Relaxed crystal structures

Mo3Si (Pm-3n), relaxed in PBEsol:
{"group": "Pm-3n", "cell": {"a": 4.861}, "sites": [["Mo", "6c", 0.25, 0, 0.5], ["Si", "2a", 0, 0, 0]]}

MoCoB2 (Pnma), no spin, relaxed in r2SCAN:
{"group": "Pnma", "cell": {"a": 5.835, "b": 3.108, "c": 7.958}, "sites": [["Mo", "4c", 0.8689, 0.25, 0.1278], ["Co", "4c", 0.5128, 0.25, 0.8857], ["B", "4c", 0.8384, 0.25, 0.8262], ["B", "4c", 0.2674, 0.25, 0.0793]]}
